Relaxed structures from a DFT study of these cases:
- the reaction RuCp2 → C10H9Ru* + H* (by C-H scission; RuCp2 = bis(cyclopentadienyl)ruthenium) on TiN(111), with a full layer of O in the places of the next N, and H on one O in three
- the reaction O-H* + RuCp2 → O-Ru(C5H5)* + CpH (RuCp2 = bis(cyclopentadienyl)ruthenium) on TiN(111), with a full layer of O in the places of the next N, and H on one O in three
- bis(cyclopentadienyl)ruthenium adsorbed on TiN(111), with a full layer of O in the places of the next N, and H on one O in three

They can include metastable forms and reference structures, such as a clean host or a free molecule. Learned potentials proposed many of the starting structures, and made any amorphous part.

A slab (C5H8N36O24RuTi48), relaxed in r2SCAN+rVV10 with the first 48 atoms held:
122
Lattice="10.3475 0 0 -5.1737 8.9612 0 0 0 30" pbc="T T F"
O 1.725 0 6
O 6.898 0 6
O -0.862 1.494 6
O 4.312 1.494 6
O 1.725 2.987 6
O 6.898 2.987 6
O -0.862 4.481 6
O 4.312 4.481 6
O -3.449 5.974 6
O 1.725 5.974 6
O -0.862 7.468 6
O 4.312 7.468 6
Ti 3.449 0 6.95
Ti 8.623 0 6.95
Ti 0.862 1.494 6.95
Ti 6.036 1.494 6.95
Ti -1.725 2.987 6.95
Ti 3.449 2.987 6.95
Ti 0.862 4.481 6.95
Ti 6.036 4.481 6.95
Ti -1.725 5.974 6.95
Ti 3.449 5.974 6.95
Ti -4.312 7.468 6.95
Ti 0.862 7.468 6.95
N 0 0 8.17
N 5.174 0 8.17
N 2.587 1.494 8.17
N 7.761 1.494 8.17
N 0 2.987 8.17
N 5.174 2.987 8.17
N -2.587 4.481 8.17
N 2.587 4.481 8.17
N 0 5.974 8.17
N 5.174 5.974 8.17
N -2.587 7.468 8.17
N 2.587 7.468 8.17
Ti 1.725 0 9.389
Ti 6.898 0 9.389
Ti -0.862 1.494 9.389
Ti 4.312 1.494 9.389
Ti 1.725 2.987 9.389
Ti 6.898 2.987 9.389
Ti -0.862 4.481 9.389
Ti 4.312 4.481 9.389
Ti -3.449 5.974 9.389
Ti 1.725 5.974 9.389
Ti -0.862 7.468 9.389
Ti 4.312 7.468 9.389
N 3.45 0.002 10.615
N 0.859 1.496 10.62
N 6.036 1.491 10.609
N -1.722 2.983 10.61
N 3.447 2.986 10.609
N 0.857 4.475 10.615
N 6.034 4.478 10.605
N -1.723 5.983 10.609
N 3.445 5.975 10.61
N -4.304 7.473 10.609
N 0.866 7.466 10.62
N 3.447 8.954 10.615
Ti 5.179 0.001 11.841
Ti 2.585 1.499 11.84
Ti 7.765 1.487 11.834
Ti 5.167 2.974 11.834
Ti -2.572 4.487 11.813
Ti 2.579 4.481 11.835
Ti -0.008 5.969 11.849
Ti 5.172 5.99 11.813
Ti 5.173 8.951 11.848
Ti -0.019 2.989 11.855
Ti -2.581 7.477 11.85
Ti 2.598 7.452 11.855
N 6.897 2.967 13.029
N 4.295 4.47 13.028
N -3.441 5.988 13.041
N 6.896 0.003 13.081
N -0.853 1.503 13.072
N 4.316 1.502 13.074
N 1.728 2.987 13.081
N -0.852 4.466 13.074
N 1.728 5.987 13.073
N -0.88 7.464 13.075
N 4.294 7.469 13.074
N -3.444 8.944 13.075
Ti 6.041 4.487 14.132
Ti 0.904 1.421 14.25
Ti 8.545 2.992 14.238
Ti -1.692 5.897 14.247
Ti 3.491 5.91 14.237
Ti 5.952 7.458 14.248
Ti 3.486 0.065 14.257
Ti 8.649 0.085 14.258
Ti 6.031 1.482 14.315
Ti 3.441 2.977 14.313
Ti 0.924 4.546 14.259
Ti 0.778 7.467 14.25
O 5.18 0.002 15.277
O 2.586 1.5 15.278
O 7.753 1.504 15.278
O 5.21 3.052 15.303
O 2.601 4.479 15.278
O 7.689 4.481 15.315
O 5.207 5.913 15.314
O -0.008 5.968 15.272
O 5.173 8.951 15.271
O -0.006 2.986 15.384
O -2.596 7.453 15.382
O 2.589 7.463 15.384
H -0.005 2.967 16.346
H -2.626 7.402 16.343
H 2.579 7.459 16.346
Ru 6.023 4.463 16.789
H 4.281 2.86 18.305
H 6.927 2.278 18.396
C 5.081 3.573 18.436
C 6.488 3.262 18.458
C 7.193 4.511 18.531
H -2.08 4.629 18.504
C 4.927 4.992 18.506
H 3.988 5.524 18.479
C 6.243 5.582 18.573
H 6.466 6.636 18.656

A slab (C5H8N36O24RuTi48), relaxed in r2SCAN+rVV10 with the first 48 atoms held:
122
Lattice="10.3475 0 0 -5.1737 8.9612 0 0 0 30" pbc="T T F"
O 1.725 0 6
O 6.898 0 6
O -0.862 1.494 6
O 4.312 1.494 6
O 1.725 2.987 6
O 6.898 2.987 6
O -0.862 4.481 6
O 4.312 4.481 6
O -3.449 5.974 6
O 1.725 5.974 6
O -0.862 7.468 6
O 4.312 7.468 6
Ti 3.449 0 6.95
Ti 8.623 0 6.95
Ti 0.862 1.494 6.95
Ti 6.036 1.494 6.95
Ti -1.725 2.987 6.95
Ti 3.449 2.987 6.95
Ti 0.862 4.481 6.95
Ti 6.036 4.481 6.95
Ti -1.725 5.974 6.95
Ti 3.449 5.974 6.95
Ti -4.312 7.468 6.95
Ti 0.862 7.468 6.95
N 0 0 8.17
N 5.174 0 8.17
N 2.587 1.494 8.17
N 7.761 1.494 8.17
N 0 2.987 8.17
N 5.174 2.987 8.17
N -2.587 4.481 8.17
N 2.587 4.481 8.17
N 0 5.974 8.17
N 5.174 5.974 8.17
N -2.587 7.468 8.17
N 2.587 7.468 8.17
Ti 1.725 0 9.389
Ti 6.898 0 9.389
Ti -0.862 1.494 9.389
Ti 4.312 1.494 9.389
Ti 1.725 2.987 9.389
Ti 6.898 2.987 9.389
Ti -0.862 4.481 9.389
Ti 4.312 4.481 9.389
Ti -3.449 5.974 9.389
Ti 1.725 5.974 9.389
Ti -0.862 7.468 9.389
Ti 4.312 7.468 9.389
N 3.45 0.001 10.614
N 0.859 1.496 10.62
N 6.036 1.491 10.608
N -1.722 2.983 10.61
N 3.447 2.986 10.609
N 0.857 4.475 10.615
N 6.034 4.478 10.605
N -1.723 5.983 10.61
N 3.445 5.975 10.61
N -4.304 7.473 10.61
N 0.867 7.466 10.619
N 3.447 8.954 10.615
Ti 5.179 0.001 11.84
Ti 2.586 1.498 11.84
Ti 7.765 1.487 11.834
Ti 5.166 2.973 11.834
Ti -2.572 4.487 11.813
Ti 2.578 4.481 11.834
Ti -0.008 5.969 11.848
Ti 5.172 5.99 11.814
Ti -2.581 7.477 11.85
Ti 5.173 8.952 11.848
Ti -0.018 2.989 11.855
Ti 2.597 7.452 11.855
N 6.897 2.967 13.029
N 4.295 4.469 13.028
N -3.441 5.988 13.041
N 6.896 0.003 13.081
N -0.853 1.503 13.072
N 4.317 1.502 13.074
N 1.728 2.986 13.081
N -0.852 4.467 13.074
N 1.728 5.987 13.073
N -0.879 7.464 13.075
N 4.294 7.47 13.074
N -3.444 8.944 13.075
Ti 6.039 4.487 14.134
Ti 8.546 2.991 14.237
Ti -1.691 5.896 14.247
Ti 3.491 5.909 14.237
Ti 5.952 7.458 14.247
Ti 3.487 0.065 14.257
Ti 8.649 0.086 14.259
Ti 0.903 1.42 14.251
Ti 6.031 1.482 14.314
Ti 3.441 2.977 14.313
Ti 0.923 4.546 14.259
Ti 0.779 7.467 14.25
O 5.179 0.002 15.277
O 2.586 1.499 15.277
O 7.753 1.504 15.278
O 5.211 3.051 15.305
O 2.6 4.479 15.278
O 7.691 4.48 15.314
O 5.208 5.914 15.313
O -0.008 5.968 15.272
O 5.173 8.951 15.272
O -0.006 2.986 15.384
O -2.595 7.453 15.382
O 2.589 7.463 15.384
H -0.008 2.974 16.346
H -2.619 7.412 16.344
H 2.581 7.454 16.346
Ru 6.024 4.461 16.79
H 4.871 2.406 18.304
C 5.395 3.341 18.441
H 7.545 2.698 18.457
C 6.819 3.495 18.488
C 4.782 4.637 18.485
H 3.723 4.841 18.451
C 5.846 5.609 18.548
C 7.094 4.91 18.55
H -2.273 5.364 18.565
H 5.722 6.682 18.556
